Relaxed surfaces of Re3B4 (Cmcm)

Miller indices refer to the conventional cell with roughly a = 2.9 Å, b = 21.3 Å, c = 4.6 Å. A slab's termination, or an adsorbate's site, needn't be the most stable one. Unless it was free, the lattice is the bulk crystal's, which may come from another functional.

A (111) slab (40 B and 30 Re atoms), relaxed in r2SCAN:
70
Lattice="5.4075 0 0 0.7626 10.61 0 0 0 25.7177" pbc="T T F"
B 4.382 2.781 7.328
B 1.706 3.964 7.482
Re 5.164 0.813 7.741
Re 2.491 1.867 7.769
B 4.419 6.967 7.816
B 0.547 2.805 7.922
Re 5.258 4.921 8.033
B 1.734 8.092 7.993
B 3.295 3.854 8.088
Re 2.555 5.928 8.145
B 0.592 6.922 8.498
Re 5.249 8.987 8.502
B 3.303 7.977 8.64
Re 2.504 10.027 8.591
B 2.917 2.674 9.679
B 5.63 3.67 9.774
Re 3.705 0.607 9.945
Re 0.97 1.586 10.071
B 2.936 6.765 10.115
B 5.65 7.758 10.252
Re 3.701 4.653 10.385
Re 0.989 5.67 10.494
B 4.434 2.582 10.626
B 1.736 3.559 10.727
Re 3.699 8.724 10.859
Re 0.982 9.723 10.974
B 4.452 6.656 11.07
B 1.744 7.647 11.183
B 1.398 2.397 12.109
B 4.089 3.4 12.21
Re 2.147 0.317 12.343
Re 4.855 1.329 12.468
B 1.389 6.483 12.55
B 4.102 7.488 12.665
Re 2.15 4.368 12.805
Re 4.852 5.405 12.913
B 2.9 2.285 13.052
B 5.613 3.29 13.167
Re 2.146 8.444 13.25
Re 4.855 9.456 13.374
B 2.912 6.373 13.507
B 5.604 7.376 13.608
B 5.258 2.126 14.535
B 2.55 3.117 14.648
Re 0.612 0.05 14.744
Re 3.303 1.049 14.859
B 5.266 6.214 14.991
B 2.568 7.19 15.092
Re 0.605 4.103 15.223
Re 3.301 5.12 15.333
B 1.352 2.015 15.465
B 4.066 3.007 15.603
Re 0.625 8.186 15.647
Re 3.296 9.166 15.773
B 1.372 6.103 15.944
B 4.085 7.099 16.038
B 3.699 1.796 17.078
Re 5.261 10.356 17.127
Re 1.753 0.786 17.216
B 1.002 2.851 17.22
Re 4.446 3.845 17.573
B 3.706 5.919 17.63
B 5.268 1.681 17.725
Re 1.744 4.852 17.685
B 1.047 6.968 17.796
B 2.583 2.806 17.902
Re 4.511 7.906 17.949
Re 1.837 8.96 17.976
B 5.296 5.809 18.235
B 2.62 6.992 18.39

A (131) slab (40 B and 30 Re atoms), relaxed in r2SCAN with the first 28 atoms held:
70
Lattice="5.4075 0 0 2.2879 11.1542 0 0 0 25.6203" pbc="T T F"
Re 3.674 0.422 10.743
B 5.961 6.886 10.911
B 2.92 2.51 10.965
Re 0.971 1.39 11.078
Re 5.2 8.968 11.127
B 3.25 7.848 11.24
B 5.616 3.472 11.294
Re 2.496 9.936 11.462
B 4.429 2.2 11.859
Re 3.674 4.276 12.077
B 1.732 3.16 12.196
B 2.913 6.402 12.308
Re 6.378 5.285 12.427
B 5.624 7.361 12.645
Re 4.437 10.78 13.042
B 4.436 6.089 13.21
B 1.395 1.713 13.265
Re 4.853 0.594 13.377
Re 3.674 8.171 13.426
B 1.725 7.052 13.539
B 4.091 2.676 13.593
Re 6.378 9.139 13.761
B 2.903 1.404 14.158
Re 2.149 3.48 14.377
B 5.614 2.363 14.495
B 1.387 5.606 14.608
Re 4.853 4.489 14.726
B 4.098 6.565 14.945
B 4.821 4.752 7.548
Re 1.262 5.884 7.64
B 5.859 7.871 7.744
B 2.095 7.844 7.784
B 3.118 4.645 7.892
Re 4.001 6.768 7.932
B 3.244 8.936 8.192
B 4.374 3.311 8.477
Re 5.128 1.134 8.676
B 4.791 8.676 8.826
Re 2.48 2.117 8.897
Re 6.755 9.679 8.851
B 1.747 4.216 8.981
Re 3.989 10.715 9.192
B 5.928 2.97 9.421
Re 5.268 5.088 9.796
B 3.28 3.912 9.865
B 4.418 7.197 9.999
Re 2.527 6.02 10.176
B 1.745 8.171 10.372
Re 2.915 10.025 15.328
B 2.909 5.277 15.504
B 5.25 0.96 15.575
Re 5.602 10.983 15.624
Re 2.147 7.43 15.684
B 5.635 6.255 15.85
B 2.569 1.898 15.992
Re 4.85 8.355 16.014
B 1.388 0.649 16.482
Re 0.587 2.781 16.61
B 4.108 1.546 16.953
Re 3.253 3.754 17.001
B 5.226 4.808 17.054
B 5.381 0.155 17.486
Re 6.843 9.241 17.553
B 1.369 4.531 17.719
Re 4.112 10.079 17.782
B 3.698 0.076 17.894
Re 6.039 6.643 17.91
B 4.159 5.61 18.13
B 2.526 5.6 18.181
Re 3.31 7.64 18.173

A (110) slab (32 B and 24 Re atoms), relaxed in r2SCAN:
56
Lattice="4.5818 0 0 0 10.6374 0 0 0 25.4484" pbc="T T F"
Re 1.145 2.001 7.463
B 0.302 4.029 7.57
B 1.989 4.029 7.57
Re 1.145 6.045 7.981
B 0.312 8.114 8.14
B 1.979 8.114 8.14
Re 1.145 10.133 8.477
Re 3.436 0.825 8.631
B 2.562 2.841 8.778
B 4.311 2.841 8.778
Re 3.436 4.903 8.996
B 2.554 6.929 9.333
B 4.319 6.929 9.333
Re 3.436 8.948 9.579
Re 1.145 1.684 10.15
B 0.244 3.678 10.369
B 2.047 3.678 10.369
Re 1.145 5.75 10.68
B 0.255 7.757 10.916
B 2.036 7.757 10.916
Re 1.145 9.791 11.2
Re 3.436 0.465 11.387
B 2.544 2.487 11.677
B 4.328 2.487 11.677
Re 3.436 4.507 11.91
B 2.536 6.561 12.214
B 4.337 6.561 12.214
Re 3.436 8.583 12.465
Re 1.145 1.279 12.983
B 0.245 3.301 13.234
B 2.046 3.301 13.234
Re 1.145 5.355 13.539
B 0.253 7.375 13.771
B 2.037 7.375 13.771
Re 1.145 9.397 14.062
Re 3.436 0.071 14.249
B 2.546 2.105 14.533
B 4.327 2.105 14.533
Re 3.436 4.112 14.769
B 2.535 6.184 15.079
B 4.338 6.184 15.079
Re 3.436 8.178 15.299
Re 1.145 0.914 15.869
B 0.263 2.933 16.116
B 2.028 2.933 16.116
Re 1.145 4.959 16.452
B 0.271 7.021 16.67
B 2.02 7.021 16.67
Re 1.145 9.037 16.818
Re 3.436 10.366 16.972
B 2.603 1.748 17.309
B 4.27 1.748 17.309
Re 3.436 3.817 17.467
B 2.593 5.833 17.878
B 4.28 5.833 17.878
Re 3.436 7.861 17.985

A (100) slab (64 B and 48 Re atoms), relaxed in r2SCAN:
112
Lattice="4.5818 0 0 0 21.0801 0 0 0 24.5717" pbc="T T F"
B 0.298 3.668 7.303
B 1.993 3.668 7.303
B 0.317 7.822 7.308
B 1.974 7.822 7.308
B 2.608 13.258 7.308
B 4.265 13.258 7.308
B 2.589 17.412 7.303
B 4.283 17.412 7.303
Re 1.145 1.643 7.423
Re 1.145 5.716 7.429
Re 1.145 9.853 7.397
Re 3.436 11.227 7.397
Re 3.436 15.364 7.429
Re 3.436 19.437 7.423
Re 3.436 4.735 8.599
B 2.555 6.791 8.639
B 4.318 6.791 8.639
Re 3.436 8.825 8.628
Re 1.145 12.255 8.628
B 0.264 14.289 8.639
B 2.027 14.289 8.639
Re 1.145 16.345 8.599
B 2.555 2.653 8.654
B 4.317 2.653 8.654
B 0.264 18.427 8.654
B 2.027 18.427 8.654
Re 3.436 0.645 8.797
Re 1.145 20.435 8.797
B 0.24 3.708 10.118
B 2.051 3.708 10.118
Re 1.145 5.799 10.134
B 0.253 7.823 10.109
B 2.038 7.823 10.109
Re 1.145 9.885 10.103
Re 3.436 11.195 10.103
B 2.544 13.257 10.109
B 4.329 13.257 10.109
Re 3.436 15.281 10.134
B 2.531 17.373 10.118
B 4.342 17.373 10.118
Re 1.145 1.704 10.179
Re 3.436 19.376 10.179
Re 3.436 4.74 11.544
Re 3.436 8.847 11.53
Re 1.145 12.233 11.53
Re 1.145 16.34 11.544
Re 3.436 0.66 11.593
B 2.547 2.705 11.578
B 4.325 2.705 11.578
B 2.534 6.814 11.558
B 4.339 6.814 11.558
B 0.243 14.266 11.558
B 2.048 14.266 11.558
B 0.256 18.375 11.578
B 2.034 18.375 11.578
Re 1.145 20.42 11.593
Re 1.145 1.693 13.041
B 0.243 3.726 13.013
B 2.048 3.726 13.013
Re 1.145 5.8 13.028
B 0.256 7.835 12.994
B 2.034 7.835 12.994
Re 1.145 9.88 12.979
Re 3.436 11.2 12.979
B 2.547 13.245 12.994
B 4.325 13.245 12.994
Re 3.436 15.28 13.028
B 2.534 17.354 13.013
B 4.339 17.354 13.013
Re 3.436 19.387 13.041
Re 3.436 4.741 14.438
Re 3.436 8.836 14.392
Re 1.145 12.244 14.392
Re 1.145 16.339 14.438
Re 3.436 0.655 14.469
B 2.544 2.717 14.462
B 4.329 2.717 14.462
B 2.531 6.832 14.454
B 4.342 6.832 14.454
B 0.24 14.248 14.454
B 2.051 14.248 14.454
B 0.253 18.363 14.462
B 2.038 18.363 14.462
Re 1.145 20.425 14.469
Re 1.145 9.895 15.775
Re 3.436 11.185 15.775
Re 1.145 1.715 15.944
B 0.264 3.749 15.933
B 2.027 3.749 15.933
B 0.264 7.887 15.917
B 2.027 7.887 15.917
B 2.555 13.193 15.917
B 4.317 13.193 15.917
B 2.555 17.332 15.933
B 4.318 17.332 15.933
Re 3.436 19.365 15.944
Re 1.145 5.805 15.973
Re 3.436 15.275 15.973
Re 3.436 4.824 17.143
Re 3.436 8.897 17.149
Re 1.145 12.183 17.149
Re 1.145 16.256 17.143
Re 3.436 0.687 17.175
Re 1.145 20.393 17.175
B 2.608 2.718 17.263
B 4.265 2.718 17.263
B 2.589 6.872 17.269
B 4.283 6.872 17.269
B 0.298 14.208 17.269
B 1.993 14.208 17.269
B 0.317 18.362 17.263
B 1.974 18.362 17.263
